Relaxed structures from a DFT study of adsorbed atomic S on the (111) surface of Pt (Fm-3m); unreconstructed, with the A step (close-packed, with a square microfacet), on the vicinal (557) surface with terraces 13.6 Å wide, one S per 8.3 Å of step

They can include metastable forms, forms that only their symmetry keeps from distorting, and reference structures, such as a clean host or a free molecule. Many lattices were held, and may come from another functional.

A slab (84 Pt and 1 S atoms), relaxed in PBEsol with the first 42 atoms held:
85
Lattice="8.3082 0 0 4.1541 13.7775 0 0 0 24.6" pbc="T T F"
Pt 3.462 9.394 5.486
Pt 6.231 9.394 5.486
Pt 9 9.394 5.486
Pt 4.846 11.76 5.88
Pt 7.616 11.76 5.88
Pt 10.385 11.76 5.88
Pt 2.077 0.348 6.273
Pt 4.846 0.348 6.273
Pt 7.616 0.348 6.273
Pt 3.462 2.714 6.667
Pt 6.231 2.714 6.667
Pt 9 2.714 6.667
Pt 2.077 5.08 7.061
Pt 4.846 5.08 7.061
Pt 7.616 5.08 7.061
Pt 3.462 7.445 7.454
Pt 6.231 7.445 7.454
Pt 9 7.445 7.454
Pt 4.846 9.811 7.848
Pt 7.616 9.811 7.848
Pt 10.385 9.811 7.848
Pt 6.231 12.177 8.241
Pt 9 12.177 8.241
Pt 11.77 12.177 8.241
Pt 0.692 0.765 8.635
Pt 3.462 0.765 8.635
Pt 6.231 0.765 8.635
Pt 2.077 3.131 9.029
Pt 4.846 3.131 9.029
Pt 7.616 3.131 9.029
Pt 3.462 5.497 9.422
Pt 6.231 5.497 9.422
Pt 9 5.497 9.422
Pt 4.846 7.863 9.816
Pt 7.616 7.863 9.816
Pt 10.385 7.863 9.816
Pt 3.462 10.229 10.21
Pt 6.231 10.229 10.21
Pt 9 10.229 10.21
Pt 4.846 12.595 10.603
Pt 7.616 12.595 10.603
Pt 10.385 12.595 10.603
Pt 2.072 1.192 10.975
Pt 4.846 1.194 10.966
Pt 7.621 1.192 10.975
Pt 3.462 3.583 11.355
Pt 6.231 3.583 11.355
Pt 9 3.575 11.354
Pt 2.075 5.967 11.792
Pt 4.846 5.972 11.792
Pt 7.617 5.967 11.792
Pt 3.459 8.275 12.203
Pt 6.234 8.275 12.203
Pt 9 8.282 12.2
Pt 4.846 10.625 12.565
Pt 7.605 10.625 12.583
Pt 10.396 10.625 12.583
Pt 6.228 12.982 12.94
Pt 9 12.987 12.92
Pt 11.773 12.982 12.94
Pt 0.692 1.558 13.336
Pt 3.461 1.588 13.287
Pt 6.232 1.588 13.287
Pt 2.074 3.986 13.637
Pt 4.846 3.998 13.638
Pt 7.619 3.986 13.637
Pt 3.455 6.333 14.294
Pt 6.238 6.333 14.294
Pt 9 6.332 14.287
Pt 4.846 8.618 14.565
Pt 7.63 8.638 14.595
Pt 10.371 8.638 14.595
Pt 3.386 10.946 14.988
Pt 6.307 10.946 14.988
Pt 9 10.991 14.951
Pt 7.65 13.362 15.298
Pt 10.351 13.362 15.298
Pt 4.846 13.417 15.372
Pt 2.102 1.885 15.689
Pt 4.846 1.876 15.674
Pt 7.591 1.885 15.689
Pt 3.462 4.168 15.915
Pt 6.23 4.168 15.915
Pt 9 4.162 15.916
S 4.846 11.527 16.602

A slab (84 Pt and 1 S atoms), relaxed in PBEsol with the first 42 atoms held:
85
Lattice="8.3082 0 0 4.1541 13.7775 0 0 0 24.6" pbc="T T F"
Pt 3.462 9.394 5.486
Pt 6.231 9.394 5.486
Pt 9 9.394 5.486
Pt 4.846 11.76 5.88
Pt 7.616 11.76 5.88
Pt 10.385 11.76 5.88
Pt 2.077 0.348 6.273
Pt 4.846 0.348 6.273
Pt 7.616 0.348 6.273
Pt 3.462 2.714 6.667
Pt 6.231 2.714 6.667
Pt 9 2.714 6.667
Pt 2.077 5.08 7.061
Pt 4.846 5.08 7.061
Pt 7.616 5.08 7.061
Pt 3.462 7.445 7.454
Pt 6.231 7.445 7.454
Pt 9 7.445 7.454
Pt 4.846 9.811 7.848
Pt 7.616 9.811 7.848
Pt 10.385 9.811 7.848
Pt 6.231 12.177 8.241
Pt 9 12.177 8.241
Pt 11.77 12.177 8.241
Pt 0.692 0.765 8.635
Pt 3.462 0.765 8.635
Pt 6.231 0.765 8.635
Pt 2.077 3.131 9.029
Pt 4.846 3.131 9.029
Pt 7.616 3.131 9.029
Pt 3.462 5.497 9.422
Pt 6.231 5.497 9.422
Pt 9 5.497 9.422
Pt 4.846 7.863 9.816
Pt 7.616 7.863 9.816
Pt 10.385 7.863 9.816
Pt 3.462 10.229 10.21
Pt 6.231 10.229 10.21
Pt 9 10.229 10.21
Pt 4.846 12.595 10.603
Pt 7.616 12.595 10.603
Pt 10.385 12.595 10.603
Pt 2.077 1.194 10.967
Pt 4.845 1.191 10.963
Pt 7.617 1.191 10.963
Pt 3.463 3.586 11.352
Pt 6.231 3.589 11.351
Pt 9 3.586 11.352
Pt 2.077 5.964 11.793
Pt 4.844 5.979 11.79
Pt 7.618 5.979 11.79
Pt 3.446 8.27 12.231
Pt 6.231 8.285 12.181
Pt 9.016 8.27 12.231
Pt 4.839 10.633 12.572
Pt 7.623 10.633 12.572
Pt 10.385 10.628 12.556
Pt 6.231 12.995 12.927
Pt 8.998 12.982 12.946
Pt 11.772 12.982 12.946
Pt 0.689 1.585 13.283
Pt 3.465 1.585 13.283
Pt 6.231 1.587 13.276
Pt 2.077 3.987 13.641
Pt 4.847 3.992 13.634
Pt 7.616 3.992 13.634
Pt 3.47 6.319 14.296
Pt 6.231 6.326 14.291
Pt 8.992 6.319 14.296
Pt 4.883 8.647 14.566
Pt 7.58 8.647 14.566
Pt 10.385 8.597 14.676
Pt 3.518 11.019 15.009
Pt 6.231 11.006 14.951
Pt 8.944 11.019 15.009
Pt 4.861 13.347 15.321
Pt 7.601 13.347 15.321
Pt 10.385 13.37 15.306
Pt 2.077 1.853 15.661
Pt 4.844 1.851 15.663
Pt 7.619 1.851 15.663
Pt 3.467 4.138 15.914
Pt 6.231 4.14 15.91
Pt 8.995 4.138 15.914
S 10.385 10.022 16.424

A slab (84 Pt and 1 S atoms), relaxed in PBEsol with the first 42 atoms held:
85
Lattice="8.3082 0 0 4.1541 13.7775 0 0 0 24.6" pbc="T T F"
Pt 3.462 9.394 5.486
Pt 6.231 9.394 5.486
Pt 9 9.394 5.486
Pt 4.846 11.76 5.88
Pt 7.616 11.76 5.88
Pt 10.385 11.76 5.88
Pt 2.077 0.348 6.273
Pt 4.846 0.348 6.273
Pt 7.616 0.348 6.273
Pt 3.462 2.714 6.667
Pt 6.231 2.714 6.667
Pt 9 2.714 6.667
Pt 2.077 5.08 7.061
Pt 4.846 5.08 7.061
Pt 7.616 5.08 7.061
Pt 3.462 7.445 7.454
Pt 6.231 7.445 7.454
Pt 9 7.445 7.454
Pt 4.846 9.811 7.848
Pt 7.616 9.811 7.848
Pt 10.385 9.811 7.848
Pt 6.231 12.177 8.241
Pt 9 12.177 8.241
Pt 11.77 12.177 8.241
Pt 0.692 0.765 8.635
Pt 3.462 0.765 8.635
Pt 6.231 0.765 8.635
Pt 2.077 3.131 9.029
Pt 4.846 3.131 9.029
Pt 7.616 3.131 9.029
Pt 3.462 5.497 9.422
Pt 6.231 5.497 9.422
Pt 9 5.497 9.422
Pt 4.846 7.863 9.816
Pt 7.616 7.863 9.816
Pt 10.385 7.863 9.816
Pt 3.462 10.229 10.21
Pt 6.231 10.229 10.21
Pt 9 10.229 10.21
Pt 4.846 12.595 10.603
Pt 7.616 12.595 10.603
Pt 10.385 12.595 10.603
Pt 2.077 1.197 10.968
Pt 4.846 1.198 10.966
Pt 7.616 1.197 10.968
Pt 3.459 3.596 11.351
Pt 6.234 3.596 11.351
Pt 9 3.589 11.354
Pt 2.065 5.977 11.815
Pt 4.846 5.986 11.776
Pt 7.628 5.977 11.815
Pt 3.456 8.283 12.232
Pt 6.237 8.283 12.232
Pt 9 8.278 12.217
Pt 4.846 10.64 12.544
Pt 7.613 10.625 12.562
Pt 10.388 10.625 12.562
Pt 6.234 12.999 12.924
Pt 9 12.994 12.918
Pt 11.767 12.999 12.924
Pt 0.692 1.589 13.289
Pt 3.465 1.587 13.284
Pt 6.228 1.587 13.284
Pt 2.076 3.985 13.643
Pt 4.846 3.985 13.628
Pt 7.617 3.985 13.643
Pt 3.492 6.319 14.277
Pt 6.201 6.319 14.277
Pt 9 6.291 14.411
Pt 4.846 8.687 14.591
Pt 7.541 8.711 14.652
Pt 10.46 8.711 14.652
Pt 3.479 11.037 14.942
Pt 6.214 11.037 14.942
Pt 9 11.052 14.929
Pt 4.846 13.331 15.308
Pt 7.616 13.328 15.309
Pt 10.385 13.328 15.309
Pt 2.084 1.823 15.663
Pt 4.846 1.829 15.664
Pt 7.609 1.823 15.663
Pt 3.469 4.122 15.909
Pt 6.224 4.122 15.909
Pt 9 4.072 15.94
S 9 7.804 16.093

A slab (84 Pt and 1 S atoms), relaxed in PBEsol with the first 42 atoms held:
85
Lattice="8.3082 0 0 4.1541 13.7775 0 0 0 24.6" pbc="T T F"
Pt 3.462 9.394 5.486
Pt 6.231 9.394 5.486
Pt 9 9.394 5.486
Pt 4.846 11.76 5.88
Pt 7.616 11.76 5.88
Pt 10.385 11.76 5.88
Pt 2.077 0.348 6.273
Pt 4.846 0.348 6.273
Pt 7.616 0.348 6.273
Pt 3.462 2.714 6.667
Pt 6.231 2.714 6.667
Pt 9 2.714 6.667
Pt 2.077 5.08 7.061
Pt 4.846 5.08 7.061
Pt 7.616 5.08 7.061
Pt 3.462 7.445 7.454
Pt 6.231 7.445 7.454
Pt 9 7.445 7.454
Pt 4.846 9.811 7.848
Pt 7.616 9.811 7.848
Pt 10.385 9.811 7.848
Pt 6.231 12.177 8.241
Pt 9 12.177 8.241
Pt 11.77 12.177 8.241
Pt 0.692 0.765 8.635
Pt 3.462 0.765 8.635
Pt 6.231 0.765 8.635
Pt 2.077 3.131 9.029
Pt 4.846 3.131 9.029
Pt 7.616 3.131 9.029
Pt 3.462 5.497 9.422
Pt 6.231 5.497 9.422
Pt 9 5.497 9.422
Pt 4.846 7.863 9.816
Pt 7.616 7.863 9.816
Pt 10.385 7.863 9.816
Pt 3.462 10.229 10.21
Pt 6.231 10.229 10.21
Pt 9 10.229 10.21
Pt 4.846 12.595 10.603
Pt 7.616 12.595 10.603
Pt 10.385 12.595 10.603
Pt 2.077 1.196 10.967
Pt 4.847 1.195 10.966
Pt 7.616 1.195 10.966
Pt 6.231 3.596 11.347
Pt 3.462 3.587 11.352
Pt 9 3.587 11.352
Pt 2.077 5.973 11.791
Pt 4.837 5.978 11.824
Pt 7.625 5.978 11.824
Pt 3.456 8.285 12.213
Pt 6.231 8.278 12.199
Pt 9.006 8.285 12.213
Pt 4.846 10.642 12.544
Pt 7.616 10.642 12.544
Pt 10.385 10.616 12.587
Pt 6.231 13.001 12.928
Pt 9.005 12.992 12.928
Pt 11.765 12.992 12.928
Pt 0.692 1.579 13.288
Pt 3.462 1.579 13.288
Pt 6.231 1.578 13.285
Pt 2.077 3.973 13.634
Pt 4.855 3.963 13.633
Pt 7.608 3.963 13.633
Pt 3.554 6.327 14.291
Pt 8.908 6.327 14.291
Pt 6.231 6.359 14.331
Pt 4.881 8.731 14.573
Pt 7.581 8.731 14.573
Pt 10.385 8.778 14.669
Pt 6.231 11.041 14.941
Pt 3.481 11.041 14.956
Pt 8.981 11.041 14.956
Pt 4.844 13.336 15.312
Pt 7.618 13.336 15.312
Pt 10.385 13.331 15.319
Pt 2.077 1.828 15.669
Pt 4.849 1.833 15.667
Pt 7.614 1.833 15.667
Pt 3.468 4.099 15.926
Pt 6.231 4.137 15.91
Pt 8.994 4.099 15.926
S 2.077 6.86 15.918

A slab (84 Pt and 1 S atoms), relaxed in PBEsol with the first 42 atoms held:
85
Lattice="8.3082 0 0 4.1541 13.7775 0 0 0 24.6" pbc="T T F"
Pt 3.462 9.394 5.486
Pt 6.231 9.394 5.486
Pt 9 9.394 5.486
Pt 4.846 11.76 5.88
Pt 7.616 11.76 5.88
Pt 10.385 11.76 5.88
Pt 2.077 0.348 6.273
Pt 4.846 0.348 6.273
Pt 7.616 0.348 6.273
Pt 3.462 2.714 6.667
Pt 6.231 2.714 6.667
Pt 9 2.714 6.667
Pt 2.077 5.08 7.061
Pt 4.846 5.08 7.061
Pt 7.616 5.08 7.061
Pt 3.462 7.445 7.454
Pt 6.231 7.445 7.454
Pt 9 7.445 7.454
Pt 4.846 9.811 7.848
Pt 7.616 9.811 7.848
Pt 10.385 9.811 7.848
Pt 6.231 12.177 8.241
Pt 9 12.177 8.241
Pt 11.77 12.177 8.241
Pt 0.692 0.765 8.635
Pt 3.462 0.765 8.635
Pt 6.231 0.765 8.635
Pt 2.077 3.131 9.029
Pt 4.846 3.131 9.029
Pt 7.616 3.131 9.029
Pt 3.462 5.497 9.422
Pt 6.231 5.497 9.422
Pt 9 5.497 9.422
Pt 4.846 7.863 9.816
Pt 7.616 7.863 9.816
Pt 10.385 7.863 9.816
Pt 3.462 10.229 10.21
Pt 6.231 10.229 10.21
Pt 9 10.229 10.21
Pt 4.846 12.595 10.603
Pt 7.616 12.595 10.603
Pt 10.385 12.595 10.603
Pt 2.073 1.203 10.981
Pt 4.85 1.203 10.981
Pt 7.616 1.201 10.971
Pt 3.462 3.589 11.368
Pt 6.23 3.583 11.361
Pt 9.001 3.583 11.361
Pt 2.076 5.967 11.795
Pt 4.847 5.967 11.795
Pt 7.616 5.966 11.793
Pt 3.462 8.278 12.194
Pt 6.232 8.267 12.207
Pt 8.999 8.267 12.207
Pt 4.847 10.632 12.54
Pt 7.616 10.628 12.543
Pt 10.385 10.632 12.54
Pt 6.23 13.001 12.926
Pt 9.001 13.001 12.926
Pt 11.77 13.013 12.921
Pt 0.711 1.594 13.337
Pt 3.462 1.596 13.326
Pt 6.212 1.594 13.337
Pt 7.616 3.988 13.636
Pt 2.082 4.005 13.668
Pt 4.842 4.005 13.668
Pt 3.462 6.348 14.291
Pt 6.234 6.347 14.304
Pt 8.998 6.347 14.304
Pt 4.843 8.664 14.574
Pt 7.616 8.665 14.585
Pt 10.389 8.664 14.574
Pt 3.462 10.982 14.912
Pt 6.229 10.973 14.923
Pt 9.003 10.973 14.923
Pt 4.836 13.271 15.314
Pt 7.616 13.263 15.286
Pt 10.395 13.271 15.314
Pt 2.005 1.781 15.737
Pt 4.919 1.781 15.737
Pt 7.616 1.822 15.677
Pt 6.27 4.169 15.918
Pt 8.962 4.169 15.918
Pt 3.462 4.27 15.968
S 3.462 2.466 17.328

A slab (84 Pt and 1 S atoms), relaxed in PBEsol with the first 42 atoms held:
85
Lattice="8.3082 0 0 4.1541 13.7775 0 0 0 24.6" pbc="T T F"
Pt 3.462 9.394 5.486
Pt 6.231 9.394 5.486
Pt 9 9.394 5.486
Pt 4.846 11.76 5.88
Pt 7.616 11.76 5.88
Pt 10.385 11.76 5.88
Pt 2.077 0.348 6.273
Pt 4.846 0.348 6.273
Pt 7.616 0.348 6.273
Pt 3.462 2.714 6.667
Pt 6.231 2.714 6.667
Pt 9 2.714 6.667
Pt 2.077 5.08 7.061
Pt 4.846 5.08 7.061
Pt 7.616 5.08 7.061
Pt 3.462 7.445 7.454
Pt 6.231 7.445 7.454
Pt 9 7.445 7.454
Pt 4.846 9.811 7.848
Pt 7.616 9.811 7.848
Pt 10.385 9.811 7.848
Pt 6.231 12.177 8.241
Pt 9 12.177 8.241
Pt 11.77 12.177 8.241
Pt 0.692 0.765 8.635
Pt 3.462 0.765 8.635
Pt 6.231 0.765 8.635
Pt 2.077 3.131 9.029
Pt 4.846 3.131 9.029
Pt 7.616 3.131 9.029
Pt 3.462 5.497 9.422
Pt 6.231 5.497 9.422
Pt 9 5.497 9.422
Pt 4.846 7.863 9.816
Pt 7.616 7.863 9.816
Pt 10.385 7.863 9.816
Pt 3.462 10.229 10.21
Pt 6.231 10.229 10.21
Pt 9 10.229 10.21
Pt 4.846 12.595 10.603
Pt 7.616 12.595 10.603
Pt 10.385 12.595 10.603
Pt 2.077 1.196 10.966
Pt 4.849 1.201 10.966
Pt 7.613 1.201 10.966
Pt 3.467 3.589 11.35
Pt 6.231 3.598 11.354
Pt 8.995 3.589 11.35
Pt 2.077 5.965 11.794
Pt 4.84 5.976 11.819
Pt 7.622 5.976 11.819
Pt 3.459 8.281 12.209
Pt 6.231 8.284 12.205
Pt 9.003 8.281 12.209
Pt 4.846 10.642 12.541
Pt 7.616 10.642 12.541
Pt 10.385 10.648 12.543
Pt 6.231 13.002 12.928
Pt 9 13.006 12.925
Pt 11.771 13.006 12.925
Pt 0.691 1.586 13.284
Pt 3.463 1.586 13.284
Pt 6.231 1.588 13.292
Pt 2.077 3.953 13.625
Pt 4.847 3.993 13.648
Pt 7.615 3.993 13.648
Pt 3.479 6.389 14.313
Pt 6.231 6.373 14.301
Pt 8.983 6.389 14.313
Pt 4.861 8.725 14.585
Pt 7.601 8.725 14.585
Pt 10.385 8.753 14.579
Pt 3.478 11.017 14.934
Pt 6.231 11.03 14.935
Pt 8.984 11.017 14.934
Pt 4.838 13.327 15.305
Pt 7.624 13.327 15.305
Pt 10.385 13.286 15.3
Pt 4.844 1.837 15.649
Pt 7.618 1.837 15.649
Pt 2.077 1.807 15.664
Pt 6.231 4.13 15.923
Pt 3.491 4.119 15.979
Pt 8.971 4.119 15.979
S 2.077 5.938 16.19

A slab (84 Pt and 1 S atoms), relaxed in PBEsol with the first 42 atoms held:
85
Lattice="8.3082 0 0 4.1541 13.7775 0 0 0 24.6" pbc="T T F"
Pt 3.462 9.394 5.486
Pt 6.231 9.394 5.486
Pt 9 9.394 5.486
Pt 4.846 11.76 5.88
Pt 7.616 11.76 5.88
Pt 10.385 11.76 5.88
Pt 2.077 0.348 6.273
Pt 4.846 0.348 6.273
Pt 7.616 0.348 6.273
Pt 3.462 2.714 6.667
Pt 6.231 2.714 6.667
Pt 9 2.714 6.667
Pt 2.077 5.08 7.061
Pt 4.846 5.08 7.061
Pt 7.616 5.08 7.061
Pt 3.462 7.445 7.454
Pt 6.231 7.445 7.454
Pt 9 7.445 7.454
Pt 4.846 9.811 7.848
Pt 7.616 9.811 7.848
Pt 10.385 9.811 7.848
Pt 6.231 12.177 8.241
Pt 9 12.177 8.241
Pt 11.77 12.177 8.241
Pt 0.692 0.765 8.635
Pt 3.462 0.765 8.635
Pt 6.231 0.765 8.635
Pt 2.077 3.131 9.029
Pt 4.846 3.131 9.029
Pt 7.616 3.131 9.029
Pt 3.462 5.497 9.422
Pt 6.231 5.497 9.422
Pt 9 5.497 9.422
Pt 4.846 7.863 9.816
Pt 7.616 7.863 9.816
Pt 10.385 7.863 9.816
Pt 3.462 10.229 10.21
Pt 6.231 10.229 10.21
Pt 9 10.229 10.21
Pt 4.846 12.595 10.603
Pt 7.616 12.595 10.603
Pt 10.385 12.595 10.603
Pt 2.077 1.203 10.988
Pt 4.842 1.201 10.969
Pt 7.62 1.201 10.969
Pt 6.231 3.593 11.343
Pt 3.467 3.586 11.365
Pt 8.996 3.586 11.365
Pt 2.077 5.965 11.793
Pt 4.849 5.961 11.8
Pt 7.613 5.961 11.8
Pt 3.463 8.268 12.205
Pt 6.231 8.263 12.208
Pt 8.999 8.268 12.205
Pt 4.846 10.627 12.542
Pt 7.616 10.627 12.542
Pt 10.385 10.634 12.543
Pt 6.231 12.991 12.929
Pt 8.997 13.007 12.922
Pt 11.773 13.007 12.922
Pt 0.709 1.591 13.327
Pt 3.445 1.591 13.327
Pt 6.231 1.608 13.266
Pt 2.077 4.011 13.664
Pt 4.841 4.006 13.668
Pt 7.621 4.006 13.668
Pt 3.47 6.353 14.302
Pt 6.231 6.357 14.319
Pt 8.992 6.353 14.302
Pt 4.846 8.675 14.584
Pt 7.616 8.675 14.584
Pt 10.385 8.675 14.572
Pt 3.465 10.992 14.919
Pt 6.231 10.99 14.924
Pt 8.997 10.992 14.919
Pt 4.839 13.298 15.311
Pt 7.623 13.298 15.311
Pt 10.385 13.303 15.287
Pt 4.869 1.82 15.646
Pt 7.593 1.82 15.646
Pt 2.077 1.781 15.78
Pt 6.231 4.141 15.934
Pt 3.533 4.207 15.972
Pt 8.929 4.207 15.972
S 2.077 3.364 17.455

A slab (84 Pt and 1 S atoms), relaxed in PBEsol with the first 42 atoms held:
85
Lattice="8.3082 0 0 4.1541 13.7775 0 0 0 24.6" pbc="T T F"
Pt 3.462 9.394 5.486
Pt 6.231 9.394 5.486
Pt 9 9.394 5.486
Pt 4.846 11.76 5.88
Pt 7.616 11.76 5.88
Pt 10.385 11.76 5.88
Pt 2.077 0.348 6.273
Pt 4.846 0.348 6.273
Pt 7.616 0.348 6.273
Pt 3.462 2.714 6.667
Pt 6.231 2.714 6.667
Pt 9 2.714 6.667
Pt 2.077 5.08 7.061
Pt 4.846 5.08 7.061
Pt 7.616 5.08 7.061
Pt 3.462 7.445 7.454
Pt 6.231 7.445 7.454
Pt 9 7.445 7.454
Pt 4.846 9.811 7.848
Pt 7.616 9.811 7.848
Pt 10.385 9.811 7.848
Pt 6.231 12.177 8.241
Pt 9 12.177 8.241
Pt 11.77 12.177 8.241
Pt 0.692 0.765 8.635
Pt 3.462 0.765 8.635
Pt 6.231 0.765 8.635
Pt 2.077 3.131 9.029
Pt 4.846 3.131 9.029
Pt 7.616 3.131 9.029
Pt 3.462 5.497 9.422
Pt 6.231 5.497 9.422
Pt 9 5.497 9.422
Pt 4.846 7.863 9.816
Pt 7.616 7.863 9.816
Pt 10.385 7.863 9.816
Pt 3.462 10.229 10.21
Pt 6.231 10.229 10.21
Pt 9 10.229 10.21
Pt 4.846 12.595 10.603
Pt 7.616 12.595 10.603
Pt 10.385 12.595 10.603
Pt 2.077 1.204 10.966
Pt 4.845 1.202 10.967
Pt 7.617 1.202 10.967
Pt 6.231 3.583 11.349
Pt 3.465 3.597 11.37
Pt 8.998 3.597 11.37
Pt 2.077 5.959 11.793
Pt 4.854 5.956 11.797
Pt 7.608 5.956 11.797
Pt 3.463 8.266 12.203
Pt 6.231 8.266 12.207
Pt 8.999 8.266 12.203
Pt 4.847 10.633 12.541
Pt 7.615 10.633 12.541
Pt 10.385 10.633 12.545
Pt 6.231 13.012 12.92
Pt 9 13.009 12.917
Pt 11.771 13.009 12.917
Pt 0.692 1.615 13.284
Pt 3.462 1.615 13.284
Pt 6.231 1.617 13.278
Pt 2.077 4.016 13.698
Pt 4.837 4.018 13.688
Pt 7.625 4.018 13.688
Pt 3.471 6.366 14.28
Pt 6.231 6.377 14.317
Pt 8.991 6.366 14.28
Pt 4.844 8.702 14.577
Pt 7.618 8.702 14.577
Pt 10.385 8.694 14.575
Pt 3.465 11.026 14.921
Pt 6.231 11.025 14.921
Pt 8.998 11.026 14.921
Pt 4.842 13.349 15.289
Pt 7.62 13.349 15.289
Pt 10.385 13.355 15.275
Pt 2.077 1.846 15.639
Pt 4.843 1.875 15.651
Pt 7.619 1.875 15.651
Pt 3.554 4.224 16.026
Pt 6.231 4.181 15.951
Pt 8.908 4.224 16.026
S 2.077 4.706 17.568

A slab (84 Pt and 1 S atoms), relaxed in PBEsol with the first 42 atoms held:
85
Lattice="8.3082 0 0 4.1541 13.7775 0 0 0 24.6" pbc="T T F"
Pt 3.462 9.394 5.486
Pt 6.231 9.394 5.486
Pt 9 9.394 5.486
Pt 4.846 11.76 5.88
Pt 7.616 11.76 5.88
Pt 10.385 11.76 5.88
Pt 2.077 0.348 6.273
Pt 4.846 0.348 6.273
Pt 7.616 0.348 6.273
Pt 3.462 2.714 6.667
Pt 6.231 2.714 6.667
Pt 9 2.714 6.667
Pt 2.077 5.08 7.061
Pt 4.846 5.08 7.061
Pt 7.616 5.08 7.061
Pt 3.462 7.445 7.454
Pt 6.231 7.445 7.454
Pt 9 7.445 7.454
Pt 4.846 9.811 7.848
Pt 7.616 9.811 7.848
Pt 10.385 9.811 7.848
Pt 6.231 12.177 8.241
Pt 9 12.177 8.241
Pt 11.77 12.177 8.241
Pt 0.692 0.765 8.635
Pt 3.462 0.765 8.635
Pt 6.231 0.765 8.635
Pt 2.077 3.131 9.029
Pt 4.846 3.131 9.029
Pt 7.616 3.131 9.029
Pt 3.462 5.497 9.422
Pt 6.231 5.497 9.422
Pt 9 5.497 9.422
Pt 4.846 7.863 9.816
Pt 7.616 7.863 9.816
Pt 10.385 7.863 9.816
Pt 3.462 10.229 10.21
Pt 6.231 10.229 10.21
Pt 9 10.229 10.21
Pt 4.846 12.595 10.603
Pt 7.616 12.595 10.603
Pt 10.385 12.595 10.603
Pt 2.077 1.201 10.966
Pt 4.846 1.203 10.967
Pt 7.616 1.201 10.966
Pt 3.46 3.595 11.363
Pt 6.233 3.595 11.363
Pt 9 3.598 11.367
Pt 2.083 5.961 11.798
Pt 4.846 5.97 11.796
Pt 7.61 5.961 11.798
Pt 3.461 8.271 12.205
Pt 6.232 8.271 12.205
Pt 9 8.268 12.203
Pt 4.846 10.632 12.544
Pt 7.616 10.632 12.545
Pt 10.385 10.632 12.545
Pt 6.23 13.001 12.922
Pt 9 13 12.924
Pt 11.771 13.001 12.922
Pt 0.692 1.597 13.278
Pt 3.465 1.604 13.281
Pt 6.228 1.604 13.281
Pt 2.064 4.003 13.692
Pt 4.846 4.012 13.655
Pt 7.629 4.003 13.692
Pt 3.466 6.363 14.305
Pt 6.227 6.363 14.305
Pt 9 6.362 14.267
Pt 4.846 8.687 14.581
Pt 7.614 8.687 14.578
Pt 10.387 8.687 14.578
Pt 3.462 11.009 14.926
Pt 6.231 11.009 14.926
Pt 9 11.009 14.929
Pt 4.846 13.326 15.3
Pt 7.614 13.329 15.29
Pt 10.387 13.329 15.29
Pt 2.08 1.839 15.64
Pt 7.613 1.839 15.64
Pt 4.846 1.843 15.656
Pt 3.49 4.16 15.938
Pt 6.203 4.16 15.938
Pt 9 4.174 15.999
S 9 4.934 17.962
